Relaxed crystal structures

Mg2Nb2O7 (C2/m), relaxed in HSE06:
{"group": "C2/m", "cell": {"a": 6.562, "b": 8.766, "c": 5.272, "beta": 102.13}, "sites": [["Mg", "4g", 0, 0.3157, 0], ["Nb", "4i", 0.2529, 0, 0.3878], ["O", "2c", 0, 0, 0.5], ["O", "4i", 0.4391, 0, 0.7257], ["O", "8j", 0.2201, 0.1738, 0.1968]]}

TlNbO4 (P2/c), relaxed in HSE06:
{"group": "P2/c", "cell": {"a": 4.97, "b": 5.897, "c": 5.201, "beta": 91.82}, "sites": [["Tl", "2f", 0.5, 0.6929, 0.25], ["Nb", "2e", 0, 0.1768, 0.25], ["O", "4g", 0.2074, 0.9018, 0.445], ["O", "4g", 0.254, 0.3758, 0.3953]]}

TlBa2NbO6 (Fm-3m), relaxed in HSE06:
{"group": "Fm-3m", "cell": {"a": 8.399}, "sites": [["Ba", "8c", 0.25, 0.25, 0.25], ["Tl", "4a", 0, 0, 0], ["Nb", "4b", 0.5, 0.5, 0.5], ["O", "24e", 0.2649, 0, 0]]}

NbO(AsO4) (P4/n), relaxed in HSE06:
{"group": "P4/n", "origin": 2, "cell": {"a": 6.61, "c": 4.138}, "sites": [["Nb", "2c", 0.25, 0.25, 0.2084], ["As", "2b", 0.25, 0.75, 0.5], ["O", "2c", 0.25, 0.25, 0.7876], ["O", "8g", 0.2867, 0.5448, 0.2722]]}

NbSbO5 (Cc), relaxed in HSE06:
{"group": "Cc", "cell": {"a": 12.901, "b": 4.814, "c": 5.446, "beta": 103.32}, "sites": [["Nb", "4a", 0.14, 0.2417, 0.255], ["Sb", "4a", 0.8614, 0.2574, 0.2092], ["O", "4a", 0.0069, 0.1056, 0.2483], ["O", "4a", 0.1198, 0.4391, 0.9662], ["O", "4a", 0.9039, 0.4282, 0.5326], ["O", "4a", 0.3056, 0.4277, 0.3724], ["O", "4a", 0.7116, 0.4233, 0.121]]}

TlBa2NbO6 (R-3), relaxed in HSE06:
{"group": "R-3", "cell": {"a": 5.945, "c": 14.489}, "sites": [["Ba", "6c", 0, 0, 0.2501], ["Tl", "3a", 0, 0, 0], ["Nb", "3b", 0, 0, 0.5], ["O", "18f", 0.2109, 0.3545, 0.0881]]}

CsNbTeO6 (Imma), relaxed in HSE06:
{"group": "Imma", "cell": {"a": 7.343, "b": 7.222, "c": 10.322}, "sites": [["Cs", "4e", 0, 0.25, 0.6216], ["Te", "4a", 0, 0, 0], ["Nb", "4c", 0.25, 0.25, 0.25], ["O", "4e", 0, 0.25, 0.9312], ["O", "4e", 0, 0.25, 0.3114], ["O", "16j", 0.1846, 0.0571, 0.1219]]}

CsNbTeO6 (Ima2), relaxed in HSE06:
{"group": "Ima2", "cell": {"a": 7.214, "b": 10.277, "c": 7.415}, "sites": [["Cs", "4b", 0.25, 0.1237, 0], ["Nb", "4b", 0.25, 0.7431, 0.2603], ["Te", "4a", 0, 0, 0.4906], ["O", "4b", 0.25, 0.0692, 0.491], ["O", "4b", 0.25, 0.6848, 0.492], ["O", "8c", 0.057, 0.6221, 0.1743], ["O", "8c", 0.0572, 0.623, 0.8087]]}

CsNbTeO6 (P4122), relaxed in HSE06:
{"group": "P4_122", "cell": {"a": 7.292, "c": 10.305}, "sites": [["Cs", "4c", 0.2526, 0.2526, 0.375], ["Te", "4a", 0, 0.2472, 0], ["Nb", "4b", 0.5, 0.2497, 0], ["O", "4c", 0.9476, 0.9476, 0.375], ["O", "4c", 0.5649, 0.5649, 0.375], ["O", "8d", 0.7559, 0.2401, 0.9366], ["O", "8d", 0.9434, 0.4316, 0.1225]]}

CsNbTeO6 (P312), relaxed in HSE06:
{"group": "P312", "cell": {"a": 5.31, "c": 6.752}, "sites": [["Cs", "1a", 0, 0, 0], ["Nb", "1d", "1/3", "2/3", 0.5], ["Te", "1f", "2/3", "1/3", 0.5], ["O", "6l", 0.4022, 0.009, 0.3386]]}
